Relaxed surfaces of SnCa3Te4 (Pm-3m)

Miller indices refer to the conventional cell with roughly a = 6.4 Å. A slab's termination, or an adsorbate's site, needn't be the most stable one. Unless it was free, the lattice is the bulk crystal's, which may come from another functional.

A (100) slab (6 Ca, 2 Sn and 8 Te atoms), relaxed in r2SCAN with the first 8 atoms held:
16
Lattice="6.3812 0 0 0 6.3812 0 0 0 24.5919" pbc="T T F"
Te 0 0 10.701
Ca 3.191 0 10.701
Ca 0 3.191 10.701
Te 3.191 3.191 10.701
Sn 0 0 13.891
Te 3.191 0 13.891
Te 0 3.191 13.891
Ca 3.191 3.191 13.891
Te 3.191 0 7.532
Te 0 3.191 7.532
Ca 3.191 3.191 7.599
Sn 0 0 7.706
Ca 3.191 0 16.958
Ca 0 3.191 16.958
Te 0 0 17.096
Te 3.191 3.191 17.168

A (110) slab (9 Ca, 3 Sn and 12 Te atoms), relaxed in r2SCAN:
24
Lattice="6.3812 0 0 0 9.0244 0 0 0 28.5567" pbc="T T F"
Te 0 2.164 7.464
Ca 3.191 2.233 7.845
Sn 0 4.247 9.618
Te 3.191 4.528 9.75
Te 3.191 8.972 9.776
Ca 0 0.131 9.867
Te 0 2.42 11.95
Ca 3.191 2.289 12
Ca 3.191 6.772 12.005
Te 0 6.859 12.053
Te 3.191 0.018 14.278
Te 3.191 4.537 14.278
Ca 0 4.611 14.278
Sn 0 8.865 14.278
Te 0 6.859 16.504
Ca 3.191 2.289 16.557
Te 0 2.42 16.607
Ca 3.191 6.772 16.551
Ca 0 0.131 18.69
Te 3.191 4.528 18.807
Te 3.191 8.972 18.78
Sn 0 4.247 18.938
Ca 3.191 2.233 20.711
Te 0 2.164 21.093

A (310) slab (18 Ca, 6 Sn and 24 Te atoms), relaxed in r2SCAN with the first 16 atoms held:
48
Lattice="6.3812 0 0 0 20.1792 0 0 0 26.1186" pbc="T T F"
Sn 0 8.072 11.546
Te 3.191 8.072 11.546
Ca 0 18.161 11.546
Te 3.191 18.161 11.546
Te 0 5.045 12.555
Ca 3.191 5.045 12.555
Te 0 15.134 12.555
Ca 3.191 15.134 12.555
Sn 0 2.018 13.564
Te 3.191 2.018 13.564
Ca 0 12.108 13.564
Te 3.191 12.108 13.564
Te 0 9.081 14.573
Ca 3.191 9.081 14.573
Te 0 19.17 14.573
Ca 3.191 19.17 14.573
Te 3.191 9.95 7.432
Te 3.191 20.012 7.45
Ca 0 9.89 7.723
Sn 0 19.913 7.677
Te 0 17.102 8.497
Te 0 6.984 8.577
Ca 3.191 7.077 8.633
Ca 3.191 17.179 8.598
Te 3.191 4.064 9.508
Ca 0 4.056 9.635
Te 3.191 14.167 9.57
Sn 0 14.236 9.76
Ca 3.191 0.995 10.308
Te 0 0.983 10.404
Ca 3.191 11.135 10.371
Te 0 11.118 10.545
Te 3.191 6.016 15.633
Ca 0 6.017 15.653
Te 3.191 16.12 15.698
Sn 0 16.057 15.963
Ca 3.191 2.947 16.423
Te 0 2.985 16.547
Ca 3.191 13.041 16.46
Te 0 13.14 16.651
Sn 0 9.87 17.479
Ca 0 20.15 17.455
Te 3.191 10.151 17.598
Te 3.191 0.135 17.699
Ca 3.191 7.296 18.407
Ca 3.191 17.418 18.441
Te 0 7.063 18.657
Te 0 17.239 18.755

A (210) slab (12 Ca, 4 Sn and 16 Te atoms), relaxed in r2SCAN with the first 16 atoms held:
32
Lattice="6.3812 0 0 0 14.2689 0 0 0 25.0082" pbc="T T F"
Te 0 1.427 10.364
Ca 3.191 1.427 10.364
Sn 0 8.561 10.364
Te 3.191 8.561 10.364
Te 0 5.708 11.791
Ca 3.191 5.708 11.791
Ca 0 12.842 11.791
Te 3.191 12.842 11.791
Sn 0 2.854 13.218
Te 3.191 2.854 13.218
Te 0 9.988 13.218
Ca 3.191 9.988 13.218
Te 0 0 14.644
Ca 3.191 0 14.644
Ca 0 7.134 14.644
Te 3.191 7.134 14.644
Te 0 7.163 7.583
Te 3.191 14.246 7.574
Ca 3.191 6.963 7.782
Sn 0 14.133 7.789
Te 3.191 4.227 8.943
Te 0 11.419 8.916
Ca 0 4.367 9.021
Ca 3.191 11.591 9.007
Ca 3.191 4.132 15.966
Te 0 4.322 16.01
Sn 0 11.107 16.01
Te 3.191 11.427 16.03
Ca 0 1.548 17.244
Ca 3.191 8.734 17.24
Te 3.191 1.492 17.539
Te 0 8.52 17.528
